Relaxed structures from a DFT study of the etch step *Hf + *OH + HCl(g) + H2O(g) → *Hf-Cl + H2O(g) + H2O(g) (HCl turning OH into H2O, with H2O as the proton's relay) on hydroxylated monoclinic HfO2(-111), with 2.3 terminal OH, 2.3 bridging OH and 2.3 H2O per nm²

They can include metastable forms and reference structures, such as a clean host or a free molecule. Learned potentials proposed many of the starting structures, and made any amorphous part.

A slab (ClH27Hf36O85), relaxed in r2SCAN+rVV10 with the first 54 atoms held:
149
Lattice="11.8704 0 0 -4.9449 11.0328 0 0 0 27.5" pbc="T T F"
H 5.781 0.335 6.001
H 0.175 4.016 6.001
H 6.436 7.677 6
H 2.74 1.61 6.149
H 3.403 8.965 6.148
O 3.085 2.509 6.249
H 2.27 3.106 6.204
H 9.008 5.277 6.155
H 8.532 6.772 6.205
O 3.746 9.864 6.249
H 2.931 10.46 6.204
O -2.521 6.178 6.25
O 6.57 0.337 6.549
O 7.226 7.679 6.548
O 0.965 4.016 6.55
H 7.351 2.435 6.778
H 1.745 6.111 6.779
H -3.86 9.795 6.774
O 7.866 3.129 7.224
O 2.26 6.805 7.224
O -3.345 10.486 7.223
O 10.631 0.476 7.784
O 5.025 4.154 7.785
O -0.58 7.831 7.784
O 4.208 0.469 7.934
O -1.397 4.146 7.936
O 4.867 7.824 7.935
Hf 9.511 2.274 8.338
Hf 3.906 5.952 8.338
Hf -1.699 9.63 8.337
Hf 3.778 2.548 8.42
Hf -1.828 6.225 8.42
Hf 4.438 9.903 8.42
O 8.237 0.675 8.486
O 2.632 4.353 8.487
O -2.974 8.031 8.483
Hf 6.253 0.118 8.597
O 1.75 1.951 8.561
Hf 0.649 3.796 8.598
O 8.016 5.628 8.565
Hf 6.913 7.473 8.598
O 2.41 9.307 8.561
Hf 0.501 0.396 8.899
Hf 6.766 4.074 8.9
Hf 1.161 7.751 8.899
O 5.815 2.093 9.198
O 0.21 5.771 9.199
O 6.476 9.449 9.198
O -0.583 2.231 9.48
O 5.682 5.909 9.48
O 0.077 9.586 9.479
O 8.479 3.11 9.806
O 2.873 6.789 9.806
O -2.731 10.466 9.805
O 3.735 2.85 10.462
O -1.862 6.525 10.459
O 4.396 10.192 10.455
O 6.613 0.157 10.836
O 1.016 3.841 10.844
O 7.278 7.521 10.84
O 0.206 0.29 11.021
O 6.465 3.971 11.022
O 0.865 7.645 11.022
Hf 5.455 1.997 11.362
Hf -0.138 5.672 11.362
Hf 6.123 9.346 11.354
O 4.203 0.411 11.608
Hf -0.264 2.293 11.615
O -1.396 4.091 11.606
Hf 5.999 5.973 11.636
O 4.868 7.769 11.616
Hf 0.392 9.643 11.616
O 9.646 1.681 11.799
Hf 8.509 3.483 11.801
O 4.042 5.361 11.82
Hf 2.909 7.16 11.819
O -1.569 9.036 11.807
Hf -2.701 10.837 11.809
Hf 8.386 0.106 12.022
Hf 2.79 3.78 12.049
Hf -2.816 7.452 12.036
O 1.773 1.801 12.398
O 8.041 5.482 12.375
O 2.427 9.156 12.398
O 7.229 1.94 12.559
O 1.636 5.622 12.583
O -3.984 9.289 12.585
O 4.508 2.922 12.945
O -1.089 6.601 12.941
O 5.178 10.297 12.925
O -0.248 2.633 13.628
O 0.393 9.981 13.633
O 6.015 6.301 13.656
O 8.84 3.526 13.929
O -2.389 10.879 13.938
O 3.252 7.237 13.985
O 8.03 0.009 14.155
O 2.429 3.674 14.201
O -3.168 7.349 14.182
Hf 1.483 1.693 14.52
Hf 7.756 5.35 14.498
Hf 2.127 9.062 14.521
Hf 7.585 1.96 14.794
Hf 2.004 5.647 14.823
Hf -3.634 9.306 14.795
O 0.239 0.13 14.882
O 5.602 1.395 14.899
O 6.502 3.79 14.852
O 0.015 5.087 14.908
O 0.893 7.496 14.861
O 6.243 8.771 14.898
Hf 5.12 10.603 14.934
Hf 4.475 3.22 14.99
Hf -1.132 6.896 14.976
Hf -1.268 3.503 15.09
Hf -0.627 10.849 15.102
Hf 5.013 7.162 15.18
O 9.636 1.62 15.474
O 4.044 5.277 15.495
O -1.616 8.978 15.517
O 3.209 1.605 15.624
O -2.369 5.291 15.617
O 3.849 9.064 15.652
O 6.768 6.254 16.142
O 0.373 2.639 16.202
O 1.033 10.011 16.199
H 7.329 6.896 16.602
H 1.546 10.724 16.622
H 0.891 3.327 16.654
O 7.275 1.658 16.839
O 1.668 5.443 16.863
O 7.827 8.998 16.886
H 11.024 0.579 17.214
H 5.961 2.555 17.203
O 5.091 3.061 17.156
H 0.365 6.323 17.196
O -0.462 6.911 17.155
H 6.667 10.154 17.177
O 5.812 10.682 17.163
H -0.133 7.812 17.28
H 4.589 8.641 17.332
H 8.071 1.673 17.378
H -3.251 9.006 17.434
H 2.427 5.434 17.457
O 5.159 7.855 17.473
H 6.077 8.197 17.533
H 5.211 3.912 17.6
H 4.701 6.58 18.526
Cl 4.28 5.53 19.197

A slab (ClH27Hf36O85), relaxed in r2SCAN+rVV10 with the first 54 atoms held:
149
Lattice="11.8704 0 0 -4.9449 11.0328 0 0 0 27.5" pbc="T T F"
H 5.781 0.335 6.001
H 0.175 4.016 6.001
H 6.436 7.677 6
H 2.74 1.61 6.149
H 3.403 8.965 6.148
O 3.085 2.509 6.249
H 2.27 3.106 6.204
H 9.008 5.277 6.155
H 8.532 6.772 6.205
O 3.746 9.864 6.249
H 2.931 10.46 6.204
O -2.521 6.178 6.25
O 6.57 0.337 6.549
O 7.226 7.679 6.548
O 0.965 4.016 6.55
H 7.351 2.435 6.778
H 1.745 6.111 6.779
H -3.86 9.795 6.774
O 7.866 3.129 7.224
O 2.26 6.805 7.224
O -3.345 10.486 7.223
O 10.631 0.476 7.784
O 5.025 4.154 7.785
O -0.58 7.831 7.784
O 4.208 0.469 7.934
O -1.397 4.146 7.936
O 4.867 7.824 7.935
Hf 9.511 2.274 8.338
Hf 3.906 5.952 8.338
Hf -1.699 9.63 8.337
Hf 3.778 2.548 8.42
Hf -1.828 6.225 8.42
Hf 4.438 9.903 8.42
O 8.237 0.675 8.486
O 2.632 4.353 8.487
O -2.974 8.031 8.483
Hf 6.253 0.118 8.597
O 1.75 1.951 8.561
Hf 0.649 3.796 8.598
O 8.016 5.628 8.565
Hf 6.913 7.473 8.598
O 2.41 9.307 8.561
Hf 0.501 0.396 8.899
Hf 6.766 4.074 8.9
Hf 1.161 7.751 8.899
O 5.815 2.093 9.198
O 0.21 5.771 9.199
O 6.476 9.449 9.198
O -0.583 2.231 9.48
O 5.682 5.909 9.48
O 0.077 9.586 9.479
O 8.479 3.11 9.806
O 2.873 6.789 9.806
O -2.731 10.466 9.805
O 3.734 2.844 10.462
O -1.866 6.518 10.459
O 4.395 10.189 10.457
O 6.612 0.159 10.836
O 1.014 3.84 10.844
O 7.277 7.519 10.842
O 0.205 0.289 11.02
O 6.467 3.97 11.022
O 0.864 7.644 11.02
Hf 5.456 1.996 11.363
Hf -0.141 5.672 11.361
Hf 6.122 9.346 11.357
O 4.204 0.412 11.617
Hf -0.265 2.29 11.617
O -1.395 4.09 11.618
Hf 5.999 5.969 11.638
O 4.87 7.768 11.623
Hf 0.392 9.642 11.613
O 9.644 1.68 11.796
Hf 8.509 3.484 11.804
O 4.039 5.36 11.811
Hf 2.91 7.16 11.817
O -1.572 9.038 11.802
Hf -2.703 10.839 11.809
Hf 8.388 0.104 12.025
Hf 2.789 3.777 12.046
Hf -2.817 7.452 12.037
O 1.77 1.801 12.4
O 8.04 5.479 12.387
O 2.425 9.156 12.393
O 7.229 1.94 12.563
O 1.636 5.62 12.58
O -3.984 9.292 12.585
O 4.515 2.935 12.946
O -1.085 6.614 12.934
O 5.181 10.297 12.931
O -0.261 2.605 13.633
O 0.388 9.959 13.629
O 6.004 6.275 13.659
O 8.826 3.518 13.936
O -2.393 10.891 13.944
O 3.242 7.238 13.975
O 8.029 0.001 14.155
O 2.423 3.661 14.192
O -3.172 7.346 14.179
Hf 1.477 1.695 14.53
Hf 7.745 5.353 14.517
Hf 2.122 9.054 14.517
Hf 7.581 1.949 14.791
Hf 1.993 5.637 14.805
Hf -3.634 9.306 14.794
O 0.237 0.129 14.906
O 5.596 1.385 14.856
O 6.503 3.784 14.917
O 0 5.078 14.865
O 0.895 7.486 14.883
O 6.237 8.764 14.903
Hf 5.121 10.594 14.948
Hf 4.479 3.226 14.988
Hf -1.138 6.89 14.97
Hf -1.274 3.495 15.091
Hf -0.625 10.845 15.09
Hf 5 7.151 15.178
O 9.625 1.61 15.493
O 4.022 5.273 15.469
O -1.608 8.974 15.501
O -2.37 5.288 15.618
O 3.211 1.614 15.658
O 3.838 9.056 15.655
O 6.776 6.314 16.14
O 0.382 2.668 16.198
O 1.03 10.018 16.195
H 0.886 3.397 16.608
H 7.311 7.013 16.553
H 1.551 10.738 16.6
O 7.242 1.586 16.834
O 1.62 5.339 16.834
O -4.002 8.984 16.868
H 5.973 2.489 17.188
O 5.128 3.049 17.161
H 0.337 6.26 17.183
O -0.465 6.881 17.153
H 6.655 10.019 17.172
O 5.801 10.562 17.176
H 11.025 0.447 17.306
H -0.095 7.767 17.273
H 4.411 8.518 17.296
H 8.034 1.623 17.378
H -3.199 8.996 17.398
H 2.353 5.335 17.46
O 4.898 7.683 17.49
H 4.489 2.636 17.75
H 5.791 7.943 17.763
H 4.276 6.36 18.609
Cl 3.736 5.495 19.421

A slab (ClH27Hf36O85), relaxed in r2SCAN+rVV10 with the first 54 atoms held:
149
Lattice="11.8704 0 0 -4.9449 11.0328 0 0 0 27.5" pbc="T T F"
H 5.781 0.335 6.001
H 0.175 4.016 6.001
H 6.436 7.677 6
H 2.74 1.61 6.149
H 3.403 8.965 6.148
O 3.085 2.509 6.249
H 2.27 3.106 6.204
H 9.008 5.277 6.155
H 8.532 6.772 6.205
O 3.746 9.864 6.249
H 2.931 10.46 6.204
O -2.521 6.178 6.25
O 6.57 0.337 6.549
O 7.226 7.679 6.548
O 0.965 4.016 6.55
H 7.351 2.435 6.778
H 1.745 6.111 6.779
H -3.86 9.795 6.774
O 7.866 3.129 7.224
O 2.26 6.805 7.224
O -3.345 10.486 7.223
O 10.631 0.476 7.784
O 5.025 4.154 7.785
O -0.58 7.831 7.784
O 4.208 0.469 7.934
O -1.397 4.146 7.936
O 4.867 7.824 7.935
Hf 9.511 2.274 8.338
Hf 3.906 5.952 8.338
Hf -1.699 9.63 8.337
Hf 3.778 2.548 8.42
Hf -1.828 6.225 8.42
Hf 4.438 9.903 8.42
O 8.237 0.675 8.486
O 2.632 4.353 8.487
O -2.974 8.031 8.483
Hf 6.253 0.118 8.597
O 1.75 1.951 8.561
Hf 0.649 3.796 8.598
O 8.016 5.628 8.565
Hf 6.913 7.473 8.598
O 2.41 9.307 8.561
Hf 0.501 0.396 8.899
Hf 6.766 4.074 8.9
Hf 1.161 7.751 8.899
O 5.815 2.093 9.198
O 0.21 5.771 9.199
O 6.476 9.449 9.198
O -0.583 2.231 9.48
O 5.682 5.909 9.48
O 0.077 9.586 9.479
O 8.479 3.11 9.806
O 2.873 6.789 9.806
O -2.731 10.466 9.805
O 3.742 2.848 10.457
O -1.869 6.532 10.462
O 4.402 10.209 10.462
O 6.621 0.16 10.841
O 1.013 3.841 10.839
O 7.281 7.52 10.838
O 0.203 0.293 11.025
O 6.473 3.971 11.023
O 0.864 7.648 11.02
Hf 5.464 1.991 11.359
Hf -0.149 5.675 11.358
Hf 6.125 9.349 11.362
O 4.204 0.414 11.609
Hf -0.265 2.297 11.632
O -1.4 4.091 11.6
Hf 6.002 5.973 11.613
O 4.864 7.767 11.587
Hf 0.395 9.648 11.615
O 9.651 1.679 11.828
Hf 8.514 3.486 11.811
O 4.046 5.36 11.818
Hf 2.905 7.163 11.806
O -1.566 9.041 11.813
Hf -2.706 10.834 11.81
Hf 8.398 0.093 12.043
Hf 2.79 3.78 12.031
Hf -2.825 7.468 12.052
O 1.775 1.803 12.388
O 8.038 5.488 12.393
O 2.431 9.157 12.393
O 7.241 1.937 12.57
O 1.625 5.615 12.57
O -3.987 9.298 12.582
O 4.516 2.921 12.933
O -1.097 6.609 12.94
O 5.17 10.245 12.959
O -0.241 2.651 13.646
O 6.037 6.367 13.624
O 0.417 9.999 13.625
O 8.851 3.567 13.947
O 3.235 7.212 13.927
O -2.393 10.895 13.954
O 2.445 3.675 14.176
O -3.182 7.375 14.209
O 3.089 11.021 14.195
Hf 1.491 1.703 14.505
Hf 7.755 5.384 14.513
Hf 2.143 9.049 14.519
Hf 7.608 1.971 14.785
O 6.505 3.822 14.824
Hf 1.992 5.639 14.788
O 0.217 0.161 14.94
O 5.619 1.414 14.897
O 0.003 5.088 14.903
O 0.912 7.486 14.877
Hf -3.611 9.349 14.867
Hf 4.481 3.221 14.965
Hf -1.129 6.907 14.967
Hf 5.126 10.593 14.994
Hf -1.276 3.51 15.146
Hf 4.99 7.171 15.094
O 6.296 8.775 15.054
Hf -0.601 10.858 15.094
O 9.658 1.622 15.404
O 4.036 5.305 15.474
O -1.523 8.956 15.451
O 3.236 1.626 15.623
O -2.391 5.333 15.63
O 3.87 8.941 15.632
O 0.503 2.689 16.178
O 6.626 6.269 16.215
O 1.056 10.019 16.195
H 0.989 3.454 16.554
H 1.577 10.728 16.614
H 7.153 6.911 16.708
O 7.298 1.721 16.826
O 1.666 5.299 16.832
O -3.672 9.418 16.936
O 5.192 3.268 17.138
H 5.995 2.659 17.184
H 5.556 4.162 17.217
H 0.341 6.265 17.206
O -0.439 6.897 17.164
O 5.153 10.659 17.242
H -0.046 7.776 17.262
H -2.819 9.155 17.297
H 0.567 1.369 17.373
H 8.095 1.706 17.364
H 2.462 5.279 17.37
H 10.927 0.077 17.635
H 5.08 9.78 17.626
H -4.092 10.9 17.717
O 0.393 0.683 18.054
Cl 10.123 3.564 18.066
H -1.076 2.494 18.338

A slab (ClH23Hf36O83), relaxed in r2SCAN+rVV10 with the first 54 atoms held:
143
Lattice="11.8704 0 0 -4.9449 11.0328 0 0 0 27.5" pbc="T T F"
H 5.781 0.335 6.001
H 0.175 4.016 6.001
H 6.436 7.677 6
H 2.74 1.61 6.149
H 3.403 8.965 6.148
O 3.085 2.509 6.249
H 2.27 3.106 6.204
H 9.008 5.277 6.155
H 8.532 6.772 6.205
O 3.746 9.864 6.249
H 2.931 10.46 6.204
O -2.521 6.178 6.25
O 6.57 0.337 6.549
O 7.226 7.679 6.548
O 0.965 4.016 6.55
H 7.351 2.435 6.778
H 1.745 6.111 6.779
H -3.86 9.795 6.774
O 7.866 3.129 7.224
O 2.26 6.805 7.224
O -3.345 10.486 7.223
O 10.631 0.476 7.784
O 5.025 4.154 7.785
O -0.58 7.831 7.784
O 4.208 0.469 7.934
O -1.397 4.146 7.936
O 4.867 7.824 7.935
Hf 9.511 2.274 8.338
Hf 3.906 5.952 8.338
Hf -1.699 9.63 8.337
Hf 3.778 2.548 8.42
Hf -1.828 6.225 8.42
Hf 4.438 9.903 8.42
O 8.237 0.675 8.486
O 2.632 4.353 8.487
O -2.974 8.031 8.483
Hf 6.253 0.118 8.597
O 1.75 1.951 8.561
Hf 0.649 3.796 8.598
O 8.016 5.628 8.565
Hf 6.913 7.473 8.598
O 2.41 9.307 8.561
Hf 0.501 0.396 8.899
Hf 6.766 4.074 8.9
Hf 1.161 7.751 8.899
O 5.815 2.093 9.198
O 0.21 5.771 9.199
O 6.476 9.449 9.198
O -0.583 2.231 9.48
O 5.682 5.909 9.48
O 0.077 9.586 9.479
O 8.479 3.11 9.806
O 2.873 6.789 9.806
O -2.731 10.466 9.805
O 3.745 2.839 10.451
O -1.865 6.523 10.47
O 4.397 10.213 10.453
O 6.619 0.16 10.834
O 7.284 7.51 10.843
O 1.011 3.862 10.852
O 0.196 0.296 11.026
O 6.468 3.971 11.024
O 0.866 7.644 11.02
Hf 5.475 1.985 11.356
Hf -0.161 5.675 11.351
Hf 6.128 9.359 11.354
O 4.209 0.409 11.603
O -1.408 4.095 11.599
Hf 5.996 5.968 11.619
O 4.866 7.769 11.563
Hf 0.392 9.648 11.618
Hf -0.271 2.309 11.668
O 9.654 1.683 11.848
Hf 8.512 3.482 11.827
O 4.027 5.366 11.82
Hf 2.922 7.197 11.786
O -1.562 9.028 11.81
Hf -2.705 10.838 11.807
Hf 8.391 0.097 12.04
Hf 2.804 3.754 12.014
Hf -2.822 7.462 12.052
O 1.769 1.805 12.365
O 8.027 5.485 12.398
O 2.421 9.17 12.386
O 7.236 1.936 12.564
O 1.621 5.632 12.597
O -3.978 9.291 12.553
O 4.514 2.903 12.928
O 5.144 10.237 12.932
O -1.053 6.591 12.98
O 5.974 6.329 13.635
O 0.405 9.969 13.638
O -0.219 2.725 13.683
O 3.229 7.259 13.901
O -2.362 10.893 13.929
O 8.837 3.551 13.983
O 2.457 3.669 14.151
O -3.188 7.379 14.169
O 3.067 11.023 14.186
Hf 1.481 1.687 14.498
Hf 7.734 5.383 14.505
Hf 2.145 9.072 14.538
Hf 1.98 5.653 14.635
O 0.218 0.112 14.726
Hf 7.609 1.981 14.797
O 6.461 3.837 14.796
Hf -3.621 9.329 14.801
O 5.61 1.422 14.914
Hf 4.463 3.209 14.972
Hf -1.117 6.942 15.003
O 0.939 7.482 15.023
O 6.271 8.749 14.955
Hf 5.131 10.591 14.964
Hf 4.967 7.194 15.117
Hf -0.608 10.858 15.103
O 0.123 5.105 15.208
Hf -1.276 3.511 15.284
O 9.644 1.579 15.391
O -2.368 5.372 15.519
O -1.556 8.972 15.455
O 3.227 1.615 15.624
O 3.842 5.358 15.559
O 3.873 8.978 15.642
O 0.46 2.486 16.137
O 6.605 6.284 16.199
O 1.065 10.044 16.194
H 7.118 6.935 16.702
H 1.58 10.724 16.656
O 7.319 1.913 16.842
O -3.88 9.261 16.853
H 0.764 2.749 17.007
O 5.15 3.285 17.12
O 5.805 10.657 17.123
H 6.017 2.744 17.154
H 6.668 10.14 17.196
H 10.963 0.552 17.3
H 5.416 4.201 17.28
O -1.027 6.803 17.301
H 8.095 2.082 17.391
H -3.083 9.213 17.387
H -1.179 5.874 17.587
Cl -1.642 3.666 17.832
H -0.255 7.142 17.764

A slab (ClH23Hf36O83), relaxed in r2SCAN+rVV10 with the first 54 atoms held:
143
Lattice="11.8704 0 0 -4.9449 11.0328 0 0 0 27.5" pbc="T T F"
H 5.781 0.335 6.001
H 0.175 4.016 6.001
H 6.436 7.677 6
H 2.74 1.61 6.149
H 3.403 8.965 6.148
O 3.085 2.509 6.249
H 2.27 3.106 6.204
H 9.008 5.277 6.155
H 8.532 6.772 6.205
O 3.746 9.864 6.249
H 2.931 10.46 6.204
O -2.521 6.178 6.25
O 6.57 0.337 6.549
O 7.226 7.679 6.548
O 0.965 4.016 6.55
H 7.351 2.435 6.778
H 1.745 6.111 6.779
H -3.86 9.795 6.774
O 7.866 3.129 7.224
O 2.26 6.805 7.224
O -3.345 10.486 7.223
O 10.631 0.476 7.784
O 5.025 4.154 7.785
O -0.58 7.831 7.784
O 4.208 0.469 7.934
O -1.397 4.146 7.936
O 4.867 7.824 7.935
Hf 9.511 2.274 8.338
Hf 3.906 5.952 8.338
Hf -1.699 9.63 8.337
Hf 3.778 2.548 8.42
Hf -1.828 6.225 8.42
Hf 4.438 9.903 8.42
O 8.237 0.675 8.486
O 2.632 4.353 8.487
O -2.974 8.031 8.483
Hf 6.253 0.118 8.597
O 1.75 1.951 8.561
Hf 0.649 3.796 8.598
O 8.016 5.628 8.565
Hf 6.913 7.473 8.598
O 2.41 9.307 8.561
Hf 0.501 0.396 8.899
Hf 6.766 4.074 8.9
Hf 1.161 7.751 8.899
O 5.815 2.093 9.198
O 0.21 5.771 9.199
O 6.476 9.449 9.198
O -0.583 2.231 9.48
O 5.682 5.909 9.48
O 0.077 9.586 9.479
O 8.479 3.11 9.806
O 2.873 6.789 9.806
O -2.731 10.466 9.805
O 3.736 2.844 10.463
O -1.864 6.522 10.463
O 4.398 10.204 10.457
O 6.616 0.163 10.838
O 1.016 3.851 10.845
O 7.28 7.514 10.84
O 0.203 0.292 11.02
O 6.469 3.97 11.022
O 0.866 7.641 11.024
Hf 5.46 1.994 11.363
Hf -0.145 5.672 11.361
Hf 6.122 9.351 11.359
O 4.207 0.412 11.615
Hf -0.266 2.294 11.619
O -1.401 4.093 11.601
Hf 6 5.969 11.62
O 4.865 7.769 11.599
Hf 0.396 9.645 11.617
O 9.649 1.685 11.82
Hf 8.509 3.487 11.812
O 4.035 5.363 11.814
Hf 2.909 7.17 11.809
O -1.565 9.034 11.811
Hf -2.703 10.839 11.808
Hf 8.392 0.1 12.038
Hf 2.791 3.773 12.046
Hf -2.82 7.453 12.044
O 1.765 1.804 12.392
O 8.035 5.48 12.402
O 2.43 9.163 12.392
O 7.233 1.939 12.571
O 1.627 5.617 12.609
O -3.977 9.291 12.567
O 4.511 2.931 12.944
O 5.168 10.278 12.935
O -1.082 6.596 12.951
O -0.245 2.667 13.63
O 6.02 6.328 13.628
O 0.408 9.965 13.63
O 8.825 3.544 13.946
O 3.217 7.243 13.938
O -2.38 10.905 13.936
O 2.413 3.661 14.196
O -3.172 7.353 14.187
O 3.088 11.026 14.185
Hf 1.479 1.698 14.526
Hf 7.736 5.38 14.539
Hf 2.14 9.055 14.533
O 0.227 0.139 14.831
Hf 7.587 1.962 14.798
Hf 2 5.647 14.773
Hf -3.619 9.325 14.796
O 5.603 1.399 14.857
O 6.5 3.809 14.911
O 0.909 7.48 14.929
O 6.265 8.775 14.896
Hf 4.475 3.237 14.985
O 0.025 5.091 14.979
Hf -1.137 6.904 14.981
Hf 5.127 10.58 14.971
Hf -1.276 3.495 15.103
Hf 4.996 7.181 15.107
Hf -0.613 10.858 15.083
O 4.035 5.293 15.367
O 9.626 1.625 15.474
O -1.574 8.98 15.456
O -2.378 5.305 15.63
O 3.883 8.984 15.637
O 3.211 1.618 15.653
O 0.351 2.59 16.203
O 6.667 6.368 16.172
O 1.033 10.019 16.199
H 7.173 7.058 16.633
H 1.553 10.727 16.625
H 0.867 3.241 16.712
O 7.244 1.635 16.838
O -3.935 9.095 16.842
O 5.826 10.637 17.143
H 11.13 0.501 17.222
H 5.955 2.526 17.195
O 5.108 3.08 17.154
O -0.625 7.083 17.207
H -0.203 7.954 17.242
H 6.629 10.03 17.198
Cl 1.838 5.281 17.343
H 8.028 1.652 17.395
H 0.096 6.445 17.429
H -3.147 9.065 17.391
H 4.455 2.665 17.727

A slab (ClH23Hf36O83), relaxed in r2SCAN+rVV10 with the first 54 atoms held:
143
Lattice="11.8704 0 0 -4.9449 11.0328 0 0 0 27.5" pbc="T T F"
H 5.78 0.34 6
H 0.18 4.02 6
H 6.44 7.68 6
H 2.74 1.61 6.15
H 2.27 3.11 6.2
H 9.01 5.28 6.15
H 8.53 6.77 6.2
H 3.4 8.96 6.15
H 2.93 10.46 6.2
O 3.08 2.51 6.25
O -2.52 6.18 6.25
O 3.75 9.86 6.25
O 6.57 0.34 6.55
O 0.96 4.02 6.55
O 7.23 7.68 6.55
H 7.35 2.44 6.78
H 1.75 6.11 6.78
H -3.86 9.79 6.77
O 7.87 3.13 7.22
O 2.26 6.81 7.22
O -3.34 10.49 7.22
O 10.63 0.48 7.78
O 5.03 4.15 7.78
O -0.58 7.83 7.78
O 4.21 0.47 7.93
O -1.4 4.15 7.94
O 4.87 7.82 7.94
Hf 9.51 2.27 8.34
Hf 3.91 5.95 8.34
Hf -1.7 9.63 8.34
Hf 3.78 2.55 8.42
Hf -1.83 6.22 8.42
Hf 4.44 9.9 8.42
O 8.24 0.68 8.49
O 2.63 4.35 8.49
O -2.97 8.03 8.48
Hf 6.25 0.12 8.6
O 1.75 1.95 8.56
Hf 0.65 3.8 8.6
O 8.02 5.63 8.57
Hf 6.91 7.47 8.6
O 2.41 9.31 8.56
Hf 0.5 0.4 8.9
Hf 6.77 4.07 8.9
Hf 1.16 7.75 8.9
O 5.82 2.09 9.2
O 0.21 5.77 9.2
O 6.48 9.45 9.2
O -0.58 2.23 9.48
O 5.68 5.91 9.48
O 0.08 9.59 9.48
O 8.48 3.11 9.81
O 2.87 6.79 9.81
O -2.73 10.47 9.81
O 3.741 2.851 10.46
O -1.861 6.528 10.465
O 4.4 10.207 10.458
O 6.619 0.162 10.84
O 1.018 3.852 10.846
O 7.28 7.514 10.839
O 0.202 0.294 11.024
O 6.469 3.972 11.022
O 0.866 7.645 11.027
Hf 5.463 1.993 11.363
Hf -0.145 5.674 11.363
Hf 6.122 9.352 11.361
O 4.206 0.413 11.606
Hf -0.264 2.296 11.62
O -1.4 4.093 11.596
Hf 6.001 5.971 11.622
O 4.864 7.77 11.595
Hf 0.397 9.648 11.621
O 9.651 1.685 11.826
Hf 8.51 3.487 11.814
O 4.038 5.364 11.823
Hf 2.908 7.171 11.811
O -1.561 9.035 11.818
Hf -2.702 10.841 11.811
Hf 8.393 0.102 12.042
Hf 2.792 3.775 12.045
Hf -2.818 7.455 12.043
O 1.768 1.807 12.392
O 8.038 5.482 12.398
O 2.431 9.164 12.398
O 7.234 1.94 12.572
O 1.628 5.62 12.609
O -3.977 9.29 12.568
O 4.507 2.918 12.941
O 5.167 10.273 12.939
O -1.085 6.591 12.954
O -0.237 2.68 13.63
O 6.032 6.349 13.625
O 0.417 9.996 13.633
O 8.841 3.549 13.946
O 3.223 7.24 13.943
O -2.376 10.902 13.935
O 8.035 0.003 14.193
O 2.419 3.672 14.197
O -3.169 7.357 14.191
Hf 1.482 1.699 14.523
Hf 7.746 5.383 14.528
Hf 2.142 9.063 14.535
O 0.23 0.14 14.823
Hf 7.597 1.975 14.807
O 6.5 3.823 14.849
Hf 2.005 5.653 14.782
Hf -3.614 9.328 14.799
O 5.614 1.414 14.91
O 0.907 7.488 14.909
O 6.272 8.775 14.914
Hf 4.469 3.229 14.979
O 0.033 5.1 14.992
Hf -1.134 6.909 14.983
Hf 5.131 10.586 14.975
Hf -1.266 3.501 15.108
Hf 4.998 7.188 15.101
Hf -0.612 10.865 15.094
O 4.05 5.293 15.388
O 9.641 1.627 15.471
O -1.568 8.986 15.457
O 3.217 1.618 15.629
O -2.376 5.307 15.633
O 3.885 8.989 15.636
O 0.363 2.593 16.203
O 6.65 6.337 16.194
O 1.034 10.01 16.205
H 7.163 7.028 16.646
H 0.888 3.22 16.728
H 1.548 10.7 16.659
O -3.926 9.104 16.846
O 7.28 1.754 16.853
O 5.115 3.205 17.15
O 5.834 10.637 17.143
H 11.134 0.501 17.233
H 5.965 2.665 17.2
O -0.627 7.102 17.204
H -0.227 7.984 17.242
H 6.639 10.032 17.197
Cl 1.854 5.361 17.347
H 8.065 1.749 17.406
H 5.35 4.11 17.392
H 0.11 6.482 17.429
H -3.14 9.09 17.399
